Relaxed surfaces of SeMgO3 (R-3)

Miller indices refer to the conventional cell with roughly a = 5.0 Å, c = 17.9 Å. A slab's termination, or an adsorbate's site, needn't be the most stable one. Unless it was free, the lattice is the bulk crystal's, which may come from another functional.

A (0001) slab (6 Mg, 18 O and 6 Se atoms), relaxed in r2SCAN+rVV10:
30
Lattice="5.0431 0 0 -2.5215 4.3674 0 0 0 30.0633" pbc="T T F"
Se 0 0 7.214
O 1.566 0.002 7.912
O 4.259 1.355 7.912
O 1.74 3.011 7.912
Mg 0 2.912 9.046
Mg 2.522 1.456 9.063
O 0.782 1.359 10.199
O -1.736 3.011 10.199
O 0.954 4.365 10.199
Se 0 0 10.902
Se 0 2.912 13.186
O -0.781 1.552 13.889
O 1.567 2.915 13.889
O -0.787 4.267 13.889
Mg 0 0 15.044
Mg 2.522 1.456 15.019
O 0.787 1.556 16.174
O -1.567 2.908 16.174
O 0.781 4.271 16.174
Se 0 2.912 16.877
Se 2.522 1.456 19.161
O 1.74 0.097 19.864
O 4.089 1.458 19.864
O 1.736 2.812 19.864
Mg 0 0 21
Mg 0 2.912 21.017
O 3.306 0.101 22.151
O 0.956 1.454 22.151
O 3.303 2.812 22.151
Se 2.522 1.456 22.849

A (0001) slab (8 Mg, 24 O and 8 Se atoms), relaxed in r2SCAN+rVV10 with the first 12 atoms held:
40
Lattice="5.0431 0 0 -2.5215 4.3674 0 0 0 36.0591" pbc="T T F"
Mg 0 0 15.05
Mg 2.522 1.456 15.014
O 0.801 1.54 16.195
O -1.588 2.904 16.195
O 0.788 4.291 16.195
Se 0 2.912 16.907
Se 2.522 1.456 19.152
O 1.734 0.077 19.864
O 4.11 1.463 19.864
O 1.721 2.828 19.864
Mg 0 0 21.01
Mg 0 2.912 21.045
Se 0 0 7.214
O 1.566 0.002 7.912
O 4.259 1.355 7.912
O 1.74 3.011 7.912
Mg 0 2.912 9.048
Mg 2.522 1.456 9.062
O 0.782 1.359 10.199
O -1.736 3.011 10.199
O 0.954 4.365 10.199
Se 0 0 10.902
Se 0 2.912 13.192
O -0.778 1.553 13.896
O 1.566 2.917 13.896
O -0.788 4.265 13.896
O 3.309 0.103 22.163
O 0.956 1.45 22.163
O 3.3 2.814 22.163
Se 2.522 1.456 22.867
Se 0 0 25.157
O 1.568 0.002 25.86
O 4.257 1.357 25.86
O 1.74 3.009 25.86
Mg 2.522 1.456 27.011
Mg 0 2.912 26.997
O 0.781 1.357 28.147
O -1.737 3.012 28.147
O 0.956 4.366 28.147
Se 0 0 28.845
